Relaxed structures from a DFT study of F on O's site in La2O3 (P-3m1); on the O site with 6 La at a mean 2.73 Å

They can include metastable forms, forms that only their symmetry keeps from distorting, and reference structures, such as a clean host or a free molecule. Many lattices were held, and may come from another functional. Learned potentials proposed many of the starting structures, and made any amorphous part.

A supercell with the defect (1 F, 48 La and 71 O atoms, net moment 1 μB), relaxed in HSE06:
120
Lattice="0 13.6321 0 11.8057 -6.816 0 0 -6.816 -12.254" pbc="T T T"
O 9.838 -10.202 -12.229
O 3.949 -6.822 -12.238
O 7.874 -6.816 -12.244
O 1.967 -3.386 -12.229
O 9.825 -3.416 -12.228
O 3.933 0.001 -12.245
O 7.857 -0.007 -12.236
O 1.98 3.4 -12.23
La 3.919 -4.547 -10.758
La 7.886 2.269 -10.758
La 5.924 -7.954 -10.735
La 9.831 -7.934 -10.723
La 7.862 -4.557 -10.733
La 0 -4.449 -10.718
La 9.762 -1.183 -10.721
La 1.974 -1.118 -10.723
La 5.882 -1.137 -10.735
La 0 2.29 -10.746
La 3.944 2.259 -10.733
La 2.043 5.634 -10.72
O 7.884 -9.087 -10.079
O 1.924 -5.704 -10.147
O 5.896 -5.685 -10.091
O 9.835 -5.669 -10.074
O 3.921 -2.271 -10.08
O 7.846 -2.283 -10.074
O 0 -2.243 -10.059
O 1.971 1.148 -10.075
O 5.911 1.131 -10.091
O 9.882 1.112 -10.148
O 3.959 4.532 -10.075
O 0 4.591 -10.137
O 5.916 -7.956 -8.301
O 9.84 -7.938 -8.278
O 3.913 -4.553 -8.333
O 0 -4.523 -8.322
O 7.855 -4.544 -8.297
O 1.965 -1.122 -8.278
O 5.89 -1.14 -8.301
O 9.818 -1.148 -8.326
O 0.001 2.297 -8.309
O 3.951 2.272 -8.297
O 7.893 2.262 -8.333
O 1.988 5.668 -8.325
La 5.885 -5.689 -7.654
La 5.921 1.127 -7.654
La 9.841 1.131 -7.669
La 1.965 7.947 -7.669
La 9.829 -5.658 -7.636
La 0 -2.263 -7.612
La 3.919 -2.277 -7.635
La 7.855 -2.273 -7.63
La 1.977 1.158 -7.636
La 3.951 4.543 -7.63
La 7.887 4.539 -7.635
La 0 4.552 -7.65
O 1.965 -3.453 -6.161
O 9.811 -3.386 -6.158
O 7.877 0.003 -6.161
O 1.995 3.431 -6.158
O 9.841 3.363 -6.161
O 0 6.795 -6.167
O 3.929 6.82 -6.161
O 7.84 -6.793 -6.131
O 5.865 -3.404 -6.132
O 0.001 0.02 -6.111
O 3.965 0.023 -6.13
O 5.94 3.412 -6.131
La 9.899 -7.903 -4.56
La 3.907 -4.533 -4.614
La 7.815 -4.522 -4.635
La 9.832 -1.164 -4.616
La 1.907 -1.087 -4.56
La 5.87 -1.12 -4.612
La 0 2.205 -4.562
La 3.991 2.294 -4.635
La 7.899 2.283 -4.614
La 1.973 5.653 -4.616
La 5.936 5.696 -4.612
La 0 9.035 -4.641
O 9.742 -5.616 -3.965
O 3.906 -2.259 -3.954
O 7.849 -2.257 -3.967
O 5.929 1.143 -3.954
O 9.84 1.11 -3.96
O 2.064 1.2 -3.965
O 0 4.524 -3.958
O 3.957 4.559 -3.967
O 7.9 4.557 -3.954
O 1.966 7.927 -3.96
O 5.877 7.959 -3.954
O 0 11.254 -3.98
O 7.853 -4.534 -2.165
O 5.902 -1.126 -2.171
O 9.828 -1.14 -2.174
O 3.954 2.283 -2.165
O 7.882 2.267 -2.167
O 1.977 5.676 -2.174
O 5.905 5.69 -2.171
O 0 9.074 -2.17
O 3.924 9.084 -2.168
O 2.001 -1.153 -2.102
O 0 2.317 -2.096
O 9.804 5.663 -2.101
La 9.809 -5.66 -1.587
La 1.998 1.157 -1.586
La 0.001 11.328 -1.594
La 3.95 -2.28 -1.513
La 7.863 -2.263 -1.521
La 5.914 1.139 -1.516
La 9.838 1.127 -1.519
La 7.855 4.535 -1.512
La 0 4.568 -1.514
La 3.943 4.554 -1.521
La 1.968 7.943 -1.519
La 5.892 7.955 -1.516
O 5.916 -3.408 -0.001
F 0.003 -0.004 -0.022
O 5.891 3.408 -0.002
O 0 6.828 -0.001
